Relaxed structures from a DFT study of SH on Se's site in free-standing monolayer InSe

They can include metastable forms and reference structures, such as a clean host or a free molecule. Learned potentials proposed many of the starting structures, and made any amorphous part.

A slab (HIn72SSe71, charge +2, net moment 1 μB), relaxed in r2SCAN+rVV10:
145
Lattice="24.0428 0 0 -12.0214 20.8217 0 0 0 21" pbc="T T F"
Se 4.019 2.317 7.824
Se 20.025 2.318 7.825
Se 0.001 2.425 7.769
Se -2.01 5.793 7.84
Se 2.011 5.793 7.838
Se 18.036 5.783 7.849
Se -4.015 9.25 7.849
Se 4.015 9.252 7.842
Se 6.017 12.721 7.845
Se 12.022 16.186 7.842
Se -9.916 19.605 7.788
Se 9.917 19.605 7.787
Se -5.999 19.666 7.847
Se -2 19.671 7.841
Se 2.003 19.67 7.841
Se 6 19.665 7.848
Se 8.011 2.311 7.852
Se 12.024 2.307 7.862
Se 16.034 2.311 7.853
Se 6.005 5.783 7.853
Se 10.012 5.78 7.902
Se 14.036 5.78 7.895
Se 0.002 9.249 7.862
Se 8.008 9.26 7.866
Se 12.024 9.265 7.9
Se 16.034 9.257 7.856
Se -6.018 12.719 7.85
Se -2.011 12.721 7.899
Se 2.015 12.721 7.888
Se 10.017 12.731 7.858
Se 14.026 12.729 7.854
Se -8.013 16.186 7.857
Se -4.012 16.199 7.864
Se 0.002 16.205 7.888
Se 4.014 16.197 7.859
Se 8.013 16.186 7.856
In 0 0 8.597
In 4.05 0.027 9.119
In 8.027 -0.001 9.129
In 16.017 0 9.129
In 19.993 0.027 9.119
In 10.017 3.446 9.135
In 14.03 3.45 9.135
In 2.044 3.492 9.107
In 6.018 3.475 9.127
In 18.026 3.477 9.128
In 22 3.49 9.107
In 0.001 6.93 9.121
In 4.01 6.949 9.13
In 7.992 6.95 9.135
In 12.027 6.941 9.134
In 20.031 6.944 9.131
In 16.051 6.951 9.136
In -6.007 10.412 9.137
In -2.012 10.386 9.129
In 2.016 10.391 9.129
In 6 10.418 9.136
In 10.002 10.426 9.137
In 14.048 10.424 9.138
In -4.033 13.886 9.132
In 0.006 13.884 9.127
In 4.033 13.886 9.132
In 8.008 13.872 9.137
In 12.024 13.87 9.135
In 16.031 13.871 9.137
In 10.02 17.306 9.131
In 14.023 17.306 9.132
In -6.016 17.357 9.131
In -2.015 17.371 9.13
In 2.021 17.37 9.131
In 6.014 17.355 9.131
In 0.002 20.811 9.132
H 24.041 -0.001 10.487
In 4.049 0.029 11.901
In 8.026 0 11.915
In 16.02 0 11.916
In 19.995 0.028 11.902
In 10.013 3.446 11.923
In 14.034 3.449 11.923
In 2.019 3.478 11.889
In 6.006 3.474 11.917
In 18.038 3.476 11.919
In 22.024 3.477 11.889
In -4.004 6.933 11.918
In 0.001 6.927 11.905
In 4.002 6.939 11.917
In 7.99 6.949 11.923
In 12.027 6.941 11.929
In 16.054 6.95 11.923
In -6.005 10.409 11.924
In -2.011 10.384 11.918
In 2.016 10.389 11.917
In 5.998 10.415 11.923
In 10.001 10.426 11.926
In 14.048 10.425 11.926
In -4.033 13.886 11.921
In 0.006 13.884 11.922
In 4.033 13.886 11.92
In 8.009 13.876 11.923
In 12.024 13.873 11.925
In 16.03 13.875 11.923
In 10.025 17.317 11.915
In 14.017 17.318 11.915
In -6.017 17.358 11.914
In -2.015 17.372 11.919
In 2.022 17.371 11.918
In 6.016 17.356 11.914
In 0.002 20.811 11.919
In 0.001 0.039 12.376
S 0.001 2.402 13.033
Se 3.986 2.317 13.196
Se 7.999 2.31 13.195
Se 12.023 2.305 13.192
Se 16.045 2.31 13.196
Se 20.058 2.317 13.197
Se -1.993 5.763 13.185
Se 1.995 5.763 13.186
Se 5.999 5.778 13.197
Se 10.009 5.779 13.158
Se 14.038 5.779 13.165
Se 18.043 5.778 13.203
Se -4.008 9.24 13.201
Se 0.003 9.239 13.178
Se 4.008 9.242 13.207
Se 8.005 9.258 13.194
Se 12.024 9.265 13.163
Se 16.037 9.255 13.205
Se -6.016 12.72 13.206
Se -2.01 12.718 13.151
Se 2.014 12.718 13.161
Se 6.015 12.722 13.211
Se 10.017 12.734 13.203
Se 14.026 12.732 13.207
Se -8.018 16.198 13.193
Se -4.015 16.202 13.185
Se 0.002 16.205 13.161
Se 4.016 16.2 13.189
Se 8.018 16.198 13.194
Se 12.022 16.195 13.21
Se -9.937 19.638 13.231
Se 9.938 19.637 13.231
Se -6.009 19.672 13.19
Se -2.004 19.672 13.207
Se 2.006 19.671 13.207
Se 6.01 19.671 13.19

A slab (HIn72SSe71, charge +1), relaxed in r2SCAN+rVV10:
145
Lattice="24.0428 0 0 -12.0214 20.8217 0 0 0 21" pbc="T T F"
Se 0.002 2.314 7.45
Se 4.042 2.305 7.416
Se 20.003 2.304 7.414
Se -2.012 5.819 7.415
Se 2.014 5.817 7.416
Se -9.993 19.641 7.417
Se 9.995 19.642 7.415
Se 8.025 2.314 7.466
Se 12.023 2.313 7.469
Se 16.021 2.314 7.465
Se 6.017 5.787 7.471
Se 10.022 5.785 7.471
Se 14.024 5.785 7.471
Se 18.029 5.788 7.471
Se -4.01 9.263 7.465
Se 0.002 9.268 7.459
Se 4.013 9.263 7.466
Se 8.018 9.256 7.471
Se 12.023 9.255 7.473
Se 16.028 9.256 7.471
Se -6.009 12.725 7.47
Se -2.002 12.729 7.465
Se 2.005 12.729 7.465
Se 6.012 12.725 7.47
Se 10.019 12.722 7.471
Se 14.027 12.722 7.471
Se -8.008 16.187 7.465
Se -4.002 16.193 7.465
Se 0.001 16.195 7.465
Se 4.005 16.192 7.464
Se 8.011 16.188 7.466
Se 12.023 16.189 7.47
Se -5.998 19.659 7.458
Se -1.999 19.664 7.465
Se 2.001 19.663 7.464
Se 6 19.658 7.457
In 2.044 3.493 8.624
In 22.002 3.494 8.619
In 12.022 20.779 8.625
In 8.026 -0.002 8.739
In 12.023 0 8.745
In 16.019 -0.002 8.738
In 6.028 3.471 8.732
In 10.027 3.474 8.747
In 14.019 3.474 8.747
In 18.018 3.471 8.731
In 8.026 6.947 8.747
In 16.02 6.947 8.747
In -4.014 6.955 8.732
In 0.001 6.951 8.702
In 4.017 6.955 8.732
In -6.016 10.416 8.747
In -2.006 10.422 8.739
In 2.009 10.422 8.739
In 6.019 10.416 8.747
In -8.012 13.874 8.747
In -4.005 13.882 8.745
In 0.002 13.884 8.743
In 4.008 13.882 8.745
In 8.016 13.874 8.747
In 12.023 13.87 8.747
In -10.009 17.337 8.731
In -6.003 17.344 8.739
In 6.005 17.343 8.738
In 10.013 17.338 8.731
In -2 17.35 8.743
In 2.003 17.35 8.742
In -8.005 20.816 8.703
In 8.006 20.816 8.701
In 12.023 6.944 8.75
In 10.022 10.41 8.75
In 14.024 10.41 8.75
In 2.21 3.588 11.398
In 21.833 3.591 11.392
In 12.024 20.589 11.398
In 12.023 -0.001 11.53
In 6.043 3.474 11.523
In 10.027 3.474 11.533
In 14.019 3.474 11.532
In 18.003 3.474 11.522
In 0.002 6.949 11.487
In 8.027 6.947 11.533
In 12.023 6.943 11.537
In 16.019 6.948 11.532
In -4.024 6.967 11.523
In 4.027 6.965 11.523
In -6.016 10.416 11.533
In -2.003 10.419 11.524
In 2.007 10.419 11.524
In 6.02 10.416 11.533
In 10.022 10.41 11.537
In 14.024 10.41 11.537
In -8.012 13.873 11.533
In -4.005 13.882 11.531
In 0.002 13.884 11.528
In 4.008 13.882 11.531
In 8.016 13.873 11.533
In 12.023 13.869 11.533
In -6.003 17.347 11.523
In 6.007 17.347 11.523
In 10.009 17.325 11.522
In 14.038 17.323 11.522
In -2 17.351 11.528
In 2.003 17.351 11.528
In -8.003 20.817 11.488
In -3.998 20.819 11.523
In 4.001 20.819 11.523
In 8.007 20.817 11.487
S 0.001 2.315 12.237
Se 4 2.308 12.793
Se 8.018 2.31 12.807
Se 12.023 2.311 12.811
Se 16.029 2.31 12.806
Se 20.047 2.308 12.79
Se -1.993 5.779 12.791
Se 1.996 5.779 12.792
Se 6.01 5.783 12.8
Se 10.019 5.783 12.813
Se 14.027 5.783 12.813
Se 18.037 5.783 12.798
Se 0.002 9.238 12.787
Se -4.003 9.258 12.807
Se 4.007 9.258 12.807
Se 8.015 9.255 12.813
Se 12.023 9.254 12.815
Se 16.031 9.255 12.813
Se -6.007 12.726 12.811
Se -2 12.723 12.807
Se 2.003 12.723 12.806
Se 6.01 12.726 12.811
Se 10.019 12.725 12.813
Se 14.027 12.725 12.813
Se -8.008 16.196 12.807
Se -4.006 16.198 12.806
Se 0.002 16.195 12.806
Se 4.009 16.197 12.806
Se 8.012 16.196 12.806
Se 12.023 16.198 12.799
Se -10.016 19.675 12.79
Se -6.022 19.673 12.789
Se -2.004 19.665 12.806
Se 2.007 19.665 12.806
Se 6.026 19.673 12.787
Se 10.019 19.676 12.791
H 0.001 2.314 13.586

A slab (HIn72SSe71, charge +1), relaxed in r2SCAN+rVV10:
145
Lattice="24.0428 0 0 -12.0214 20.8217 0 0 0 21" pbc="T T F"
Se 4.023 2.32 7.828
Se 20.023 2.32 7.826
Se 0.001 2.427 7.773
Se -2.008 5.799 7.843
Se 2.011 5.799 7.842
Se 0.001 9.26 7.846
Se 12.023 16.183 7.843
Se -9.916 19.606 7.792
Se 9.918 19.606 7.794
Se -1.997 19.663 7.849
Se 1.999 19.664 7.849
Se 8.021 2.317 7.853
Se 12.023 2.315 7.856
Se 16.025 2.317 7.854
Se 6.016 5.79 7.853
Se 10.021 5.786 7.856
Se 14.025 5.786 7.856
Se 18.03 5.789 7.853
Se -4.007 9.26 7.851
Se 4.01 9.26 7.852
Se 8.015 9.256 7.857
Se 12.023 9.254 7.858
Se 16.03 9.256 7.858
Se -6.006 12.722 7.854
Se -2.002 12.726 7.852
Se 2.004 12.726 7.852
Se 6.009 12.722 7.854
Se 10.018 12.72 7.858
Se 14.028 12.72 7.857
Se -8.007 16.185 7.861
Se -4.003 16.193 7.851
Se 0.001 16.194 7.853
Se 4.006 16.193 7.852
Se 8.009 16.184 7.859
Se -5.994 19.664 7.851
Se 5.996 19.663 7.85
In 0.001 0.002 8.603
In 4.057 0.027 9.119
In 8.036 0.005 9.128
In 12.022 0.002 9.131
In 16.008 0.005 9.128
In 19.985 0.029 9.118
In 2.049 3.498 9.106
In 6.03 3.483 9.126
In 10.026 3.477 9.134
In 14.02 3.477 9.134
In 18.016 3.482 9.126
In 21.996 3.498 9.106
In 8.023 6.945 9.133
In 12.023 6.941 9.136
In 16.023 6.945 9.134
In -4.016 6.955 9.129
In 0.002 6.955 9.119
In 4.019 6.955 9.128
In -6.01 10.41 9.134
In -2.003 10.415 9.128
In 2.005 10.416 9.128
In 6.013 10.41 9.134
In 10.02 10.403 9.136
In 14.026 10.403 9.136
In -4.003 13.879 9.131
In 0.001 13.882 9.13
In 4.005 13.879 9.131
In 8.009 13.862 9.135
In 12.023 13.858 9.133
In 16.036 13.862 9.135
In -5.996 17.346 9.129
In 5.999 17.346 9.129
In 10.018 17.299 9.131
In 14.026 17.301 9.131
In -1.999 17.351 9.13
In 2.001 17.351 9.13
H 0.002 0.002 10.49
In 4.057 0.029 11.9
In 8.036 0.006 11.913
In 12.023 0.002 11.917
In 16.011 0.005 11.913
In 19.988 0.03 11.9
In 2.022 3.484 11.887
In 6.018 3.482 11.915
In 10.022 3.476 11.92
In 14.024 3.476 11.92
In 18.028 3.482 11.915
In 22.023 3.483 11.887
In -4.008 6.945 11.915
In 4.012 6.944 11.915
In 8.02 6.943 11.92
In 12.023 6.941 11.922
In 16.025 6.943 11.92
In 0.002 6.951 11.903
In -6.007 10.408 11.921
In -2.002 10.413 11.914
In 2.004 10.413 11.914
In 6.01 10.408 11.921
In 10.019 10.404 11.922
In 14.027 10.404 11.922
In -8.008 13.865 11.92
In -4.003 13.879 11.917
In 0.001 13.881 11.916
In 4.005 13.879 11.917
In 8.01 13.866 11.92
In 12.023 13.862 11.921
In -5.997 17.348 11.912
In 6.001 17.348 11.912
In 10.024 17.312 11.912
In 14.022 17.315 11.913
In -1.999 17.352 11.916
In 2.002 17.352 11.916
In 0.002 0.041 12.376
S 0.001 2.405 13.031
Se 3.99 2.32 13.189
Se 8.01 2.316 13.191
Se 12.023 2.314 13.195
Se 16.037 2.316 13.19
Se 20.056 2.32 13.191
Se -1.992 5.77 13.177
Se 1.995 5.77 13.177
Se 6.009 5.785 13.193
Se 10.019 5.785 13.199
Se 14.027 5.785 13.199
Se 18.037 5.785 13.193
Se -4 9.25 13.194
Se 4.003 9.25 13.194
Se 0.001 9.25 13.189
Se 8.013 9.254 13.198
Se 12.023 9.254 13.2
Se 16.033 9.254 13.198
Se -6.005 12.723 13.198
Se -2.001 12.723 13.193
Se 2.004 12.723 13.193
Se 6.008 12.723 13.198
Se 10.018 12.723 13.198
Se 14.028 12.723 13.199
Se -8.012 16.197 13.184
Se -4.005 16.195 13.194
Se 0.001 16.195 13.193
Se 4.008 16.196 13.193
Se 8.014 16.196 13.186
Se 12.023 16.191 13.203
Se -9.935 19.639 13.227
Se 9.938 19.638 13.223
Se -6.003 19.669 13.183
Se -2 19.665 13.196
Se 2.003 19.665 13.196
Se 6.006 19.669 13.183

A slab (HIn72SSe71, net moment 1 μB), relaxed in r2SCAN+rVV10:
145
Lattice="24.0428 0 0 -12.0214 20.8217 0 0 0 21" pbc="T T F"
Se 20.037 2.312 7.831
Se 0.024 2.363 7.77
Se -2.007 5.812 7.822
Se 2.012 5.8 7.846
Se 9.985 19.617 7.8
Se 5.985 19.654 7.832
Se 4.019 2.311 7.853
Se 8.014 2.316 7.863
Se 12.023 2.315 7.86
Se 16.03 2.313 7.855
Se 6.014 5.787 7.862
Se 10.021 5.785 7.863
Se 14.028 5.784 7.862
Se 18.034 5.787 7.854
Se -4.011 9.264 7.859
Se 0.001 9.267 7.851
Se 4.01 9.26 7.862
Se 8.016 9.255 7.866
Se 12.024 9.255 7.866
Se 16.029 9.255 7.862
Se -6.02 12.736 7.865
Se -2.009 12.733 7.859
Se 2.002 12.728 7.861
Se 6.009 12.722 7.865
Se 10.019 12.723 7.87
Se 14.025 12.726 7.87
Se -8.038 16.22 7.88
Se -4.022 16.204 7.866
Se -0.007 16.197 7.86
Se 4.001 16.19 7.86
Se 8.008 16.182 7.863
Se 12.028 16.188 7.869
Se -6.04 19.671 7.869
Se -2.016 19.668 7.86
Se 1.993 19.664 7.857
Se -10.105 19.715 7.984
In 7.999 0 9.133
In 12.014 0.001 9.133
In 23.843 0.124 9.125
In -1.986 3.472 9.075
In 2.011 3.479 9.103
In 6.012 3.474 9.137
In 10.02 3.47 9.137
In 14.03 3.469 9.135
In 18.041 3.468 9.121
In -4.001 6.945 9.126
In -0.005 6.947 9.114
In 4.01 6.947 9.135
In 8.017 6.941 9.139
In 12.025 6.94 9.139
In 16.034 6.94 9.135
In -6.013 10.419 9.136
In -2.005 10.417 9.131
In 2.003 10.415 9.135
In 6.012 10.411 9.143
In 10.021 10.408 9.143
In 14.029 10.41 9.141
In -8.021 13.897 9.142
In -4.012 13.888 9.136
In -0.003 13.884 9.136
In 4.005 13.881 9.14
In 8.011 13.874 9.145
In 12.022 13.877 9.147
In 10.015 17.335 9.131
In -6.022 17.361 9.147
In -2.01 17.354 9.135
In 1.999 17.352 9.134
In 6.004 17.354 9.129
In 4.003 20.818 9.127
In 8.015 20.811 9.089
In 3.992 0.017 9.16
In 14.001 17.362 9.173
H 22.503 0.914 10.346
In 4.035 0.008 11.938
In 8.021 0 11.919
In 12.029 0.001 11.917
In 20.055 0.002 11.869
In -1.96 3.438 11.853
In 1.997 3.46 11.887
In 6.004 3.473 11.924
In 10.022 3.47 11.922
In 14.038 3.468 11.92
In 18.055 3.466 11.906
In -3.987 6.922 11.912
In -0.003 6.936 11.9
In 4.004 6.934 11.92
In 8.016 6.939 11.924
In 12.028 6.937 11.924
In 16.039 6.935 11.92
In -6.003 10.403 11.921
In -1.999 10.408 11.916
In 2.003 10.409 11.92
In 6.01 10.407 11.928
In 10.021 10.408 11.928
In 14.031 10.406 11.926
In -8.01 13.88 11.928
In -4.004 13.88 11.921
In 0.001 13.881 11.921
In 4.008 13.881 11.924
In 8.015 13.879 11.929
In 12.024 13.877 11.933
In 10.032 17.342 11.915
In -6.008 17.354 11.933
In -2 17.352 11.919
In 2.007 17.352 11.919
In 6.014 17.359 11.914
In 4.02 20.818 11.912
In 0.019 0.036 12.011
In 14.028 17.341 11.952
S 0.016 2.34 13.009
Se 3.988 2.326 13.201
Se 8.012 2.315 13.193
Se 12.03 2.314 13.193
Se 16.051 2.312 13.185
Se 20.083 2.307 13.151
Se -1.983 5.748 13.172
Se 1.993 5.764 13.176
Se 6.01 5.785 13.198
Se 10.021 5.783 13.198
Se 14.034 5.781 13.196
Se 18.047 5.774 13.188
Se -3.997 9.239 13.188
Se 0.001 9.244 13.188
Se 4.003 9.247 13.197
Se 16.037 9.248 13.198
Se 8.016 9.251 13.201
Se 12.026 9.251 13.2
Se -6.005 12.718 13.197
Se -2.001 12.721 13.195
Se 2.004 12.723 13.197
Se 6.01 12.723 13.202
Se 10.018 12.721 13.204
Se 14.03 12.72 13.203
Se -8.004 16.19 13.217
Se -4.001 16.193 13.198
Se 0.003 16.196 13.195
Se 4.013 16.198 13.193
Se 8.019 16.201 13.19
Se 12.018 16.188 13.218
Se -9.977 19.661 13.23
Se -5.993 19.666 13.215
Se -1.996 19.667 13.194
Se 2.013 19.668 13.191
Se 6.029 19.672 13.182
Se 10.018 19.669 13.18

A slab (HIn72SSe71, net moment 1 μB), relaxed in r2SCAN+rVV10:
145
Lattice="24.0428 0 0 -12.0214 20.8217 0 0 0 21" pbc="T T F"
Se 19.956 2.265 7.204
Se -2.002 5.877 7.206
Se 12 2.311 7.349
Se 15.995 2.308 7.321
Se 14.009 5.786 7.333
Se 18.023 5.789 7.307
Se -4.019 9.286 7.32
Se 0.007 9.267 7.346
Se 16.018 9.265 7.332
Se -6.019 12.743 7.348
Se -2.005 12.737 7.349
Se 1.991 19.659 7.348
Se 6.002 19.651 7.343
Se -0.049 2.341 7.354
Se 3.971 2.319 7.43
Se 7.995 2.311 7.373
Se 2 5.756 7.408
Se 6.001 5.784 7.374
Se 10.005 5.783 7.364
Se 4.005 9.242 7.376
Se 8.008 9.253 7.372
Se 12.011 9.259 7.356
Se 2.006 12.726 7.361
Se 6.011 12.722 7.374
Se 10.014 12.727 7.37
Se 14.018 12.734 7.362
Se -8.022 16.211 7.372
Se -4.014 16.203 7.368
Se -0.004 16.196 7.361
Se 4.006 16.19 7.36
Se 8.022 16.2 7.372
Se 12.017 16.2 7.371
Se -10.041 19.693 7.427
Se -6.02 19.67 7.38
Se -2.015 19.666 7.368
Se 10.039 19.679 7.403
In 21.889 3.556 8.483
In 12.018 0.001 8.631
In 16.02 0.002 8.609
In 20.014 0.025 8.602
In 10.008 3.469 8.637
In 14.011 3.472 8.611
In 18.027 3.459 8.563
In -0.034 6.945 8.606
In 8.008 6.94 8.647
In 12.018 6.942 8.625
In 16.024 6.942 8.593
In -4.001 6.951 8.563
In -2.01 10.416 8.61
In 2.001 10.414 8.638
In 6.006 10.408 8.649
In 10.014 10.412 8.642
In 14.021 10.412 8.625
In 18.023 10.421 8.61
In -8.019 13.889 8.635
In -4.01 13.883 8.631
In -0.001 13.881 8.633
In 4.005 13.882 8.642
In 8.013 13.885 8.647
In 12.018 13.884 8.644
In -2.005 17.352 8.641
In 2.003 17.351 8.632
In 6.007 17.351 8.635
In 8.01 0 8.652
In -0.021 0.074 8.678
In 1.927 3.449 8.682
In 6.003 3.477 8.656
In 4.003 6.935 8.661
In -6.013 17.354 8.652
In 10.02 17.355 8.657
In 14.014 17.353 8.652
In -8.01 20.818 8.678
In -1.971 3.461 11.284
In 12.032 0.001 11.416
In 16.034 0.006 11.394
In 20.038 0.038 11.389
In 6.055 3.479 11.437
In 10.035 3.469 11.421
In 14.033 3.472 11.395
In 18.057 3.464 11.35
In -3.993 6.926 11.351
In -0.032 6.921 11.394
In 4.003 6.926 11.445
In 8.015 6.943 11.432
In 12.025 6.941 11.41
In 16.029 6.94 11.376
In -2.007 10.403 11.396
In 1.999 10.405 11.421
In 6.006 10.406 11.434
In 10.017 10.41 11.426
In 14.026 10.407 11.41
In 18.033 10.404 11.394
In -8.006 13.868 11.42
In -4.003 13.872 11.416
In 0.002 13.877 11.418
In 4.006 13.882 11.426
In 8.015 13.886 11.432
In 12.02 13.877 11.43
In -5.999 17.341 11.438
In -1.995 17.347 11.426
In 14.04 17.308 11.434
In 2.009 17.352 11.417
In 6.015 17.359 11.419
In 10.028 17.358 11.441
In -3.992 20.817 11.438
In 0.042 -0.001 11.471
In 2.023 3.434 11.475
In -7.977 20.802 11.458
Se 20.061 2.346 12.644
Se -2.024 5.754 12.649
Se 18.041 5.778 12.622
Se 4.065 2.307 12.72
Se 8.043 2.31 12.714
Se 12.04 2.315 12.689
Se 16.046 2.324 12.652
Se 1.972 5.767 12.697
Se 6.017 5.785 12.722
Se 10.026 5.784 12.695
Se 14.035 5.785 12.671
Se -4.009 9.236 12.653
Se -0.009 9.237 12.673
Se 3.998 9.246 12.707
Se 16.032 9.244 12.67
Se 8.015 9.256 12.707
Se 12.025 9.252 12.691
Se -6.004 12.709 12.688
Se -2 12.711 12.685
Se 2.003 12.719 12.698
Se 6.009 12.725 12.704
Se 10.017 12.723 12.705
Se 14.028 12.717 12.694
Se -7.997 16.172 12.712
Se -3.994 16.181 12.702
Se 0.01 16.19 12.696
Se 4.013 16.199 12.696
Se 8.016 16.205 12.705
Se 12.023 16.187 12.717
Se -9.983 19.617 12.717
Se -5.98 19.647 12.731
Se -1.984 19.66 12.702
Se 2.018 19.669 12.685
Se 6.023 19.682 12.671
Se 10.016 19.697 12.691
S 0.329 2.121 12.928
H 1.242 1.589 13.796

A slab (HIn72SSe71, net moment 1 μB), relaxed in r2SCAN+rVV10:
145
Lattice="24.0428 0 0 -12.0214 20.8217 0 0 0 21" pbc="T T F"
Se -0.002 2.312 7.78
Se 4.016 2.313 7.81
Se 8.02 2.316 7.84
Se 20.01 2.36 7.782
Se -1.999 5.814 7.796
Se 2.007 5.791 7.81
Se 6.015 5.786 7.835
Se 10.021 5.785 7.848
Se 18.027 5.796 7.841
Se -4.005 9.264 7.836
Se 0.009 9.272 7.826
Se 4.012 9.258 7.839
Se 8.016 9.256 7.848
Se 16.029 9.26 7.844
Se -6.005 12.728 7.843
Se -1.994 12.735 7.84
Se 2.017 12.741 7.847
Se 14.03 12.722 7.844
Se -8.004 16.191 7.836
Se -3.993 16.198 7.84
Se 12.029 16.184 7.841
Se 10.046 19.62 7.782
Se -9.989 19.654 7.797
Se -5.991 19.663 7.826
Se -1.982 19.668 7.847
Se 12.026 2.315 7.856
Se 16.022 2.312 7.857
Se 14.025 5.785 7.852
Se 12.023 9.255 7.851
Se 6.015 12.728 7.856
Se 10.019 12.724 7.852
Se 0.02 16.206 7.856
Se 4.031 16.22 7.868
Se 8.01 16.189 7.857
Se 2.037 19.672 7.868
Se 6.096 19.714 7.98
In 4.017 -0.002 9.087
In 8.025 0 9.111
In 12.039 0.001 9.13
In 20.235 0.115 9.126
In -2.004 3.476 9.05
In 1.999 3.467 9.066
In 6.007 3.469 9.104
In 10.017 3.471 9.124
In 14.024 3.476 9.134
In 18.025 3.482 9.112
In -3.996 6.945 9.101
In 0.003 6.949 9.087
In 4.004 6.938 9.104
In 8.014 6.94 9.119
In 12.021 6.942 9.126
In 16.027 6.949 9.123
In -6.007 10.415 9.118
In -1.997 10.417 9.108
In 2.01 10.42 9.111
In 6.011 10.41 9.123
In 10.019 10.41 9.126
In 14.028 10.412 9.124
In -8.009 13.883 9.118
In -4 13.885 9.116
In 0.008 13.888 9.122
In 4.017 13.896 9.129
In 8.019 13.878 9.134
In 12.029 13.876 9.123
In 10.025 17.339 9.112
In -10.008 17.359 9.101
In -6.002 17.354 9.108
In -1.994 17.355 9.122
In 2.018 17.36 9.143
In -12.017 20.819 9.051
In 16.046 0.017 9.162
In 6.035 17.358 9.162
H 21.599 0.902 10.35
In -0.016 0.039 11.83
In -1.977 3.437 11.83
In 4 -0.001 11.872
In 8.009 0.001 11.896
In 12.018 0 11.916
In 16.005 0.009 11.94
In 1.968 3.45 11.85
In 5.989 3.467 11.89
In 10.009 3.471 11.908
In 14.023 3.475 11.92
In 18.027 3.478 11.897
In -3.989 6.927 11.887
In -0.004 6.935 11.872
In 3.993 6.923 11.89
In 8.008 6.937 11.904
In 12.019 6.941 11.911
In 16.029 6.946 11.907
In -6.005 10.409 11.903
In -2 10.409 11.893
In 2.002 10.406 11.896
In 6.007 10.403 11.908
In 10.018 10.409 11.911
In 14.028 10.413 11.909
In -8.013 13.887 11.903
In -4.005 13.882 11.901
In 0.001 13.88 11.907
In 4.006 13.878 11.915
In 8.018 13.877 11.92
In 12.027 13.879 11.907
In 6.007 17.327 11.94
In 10.022 17.343 11.897
In -10.021 17.373 11.887
In -6.011 17.355 11.893
In -2.004 17.353 11.907
In 2.005 17.352 11.929
In 20.034 -0.001 12.007
S -0.01 2.307 12.949
Se 3.969 2.312 13.147
Se -1.987 5.75 13.145
Se 1.983 5.752 13.147
Se -10.039 19.696 13.144
Se 7.995 2.315 13.17
Se 12.015 2.317 13.187
Se 16.035 2.329 13.201
Se 20.059 2.347 13.165
Se 6 5.777 13.169
Se 10.013 5.784 13.183
Se 14.027 5.791 13.188
Se 18.041 5.789 13.17
Se -3.999 9.242 13.166
Se -0.001 9.241 13.163
Se 3.998 9.237 13.17
Se 8.012 9.249 13.183
Se 12.024 9.255 13.185
Se 16.034 9.258 13.183
Se -6.008 12.726 13.175
Se -2.004 12.719 13.176
Se 2.001 12.714 13.181
Se 6.01 12.717 13.187
Se 10.025 12.722 13.188
Se 14.031 12.727 13.183
Se -8.02 16.208 13.166
Se -4.012 16.197 13.176
Se -0.006 16.191 13.188
Se 3.998 16.181 13.212
Se 8.031 16.192 13.2
Se 12.03 16.199 13.17
Se 5.972 19.642 13.22
Se -6.022 19.671 13.164
Se -2.013 19.668 13.181
Se 1.987 19.664 13.212
Se 10.058 19.668 13.165
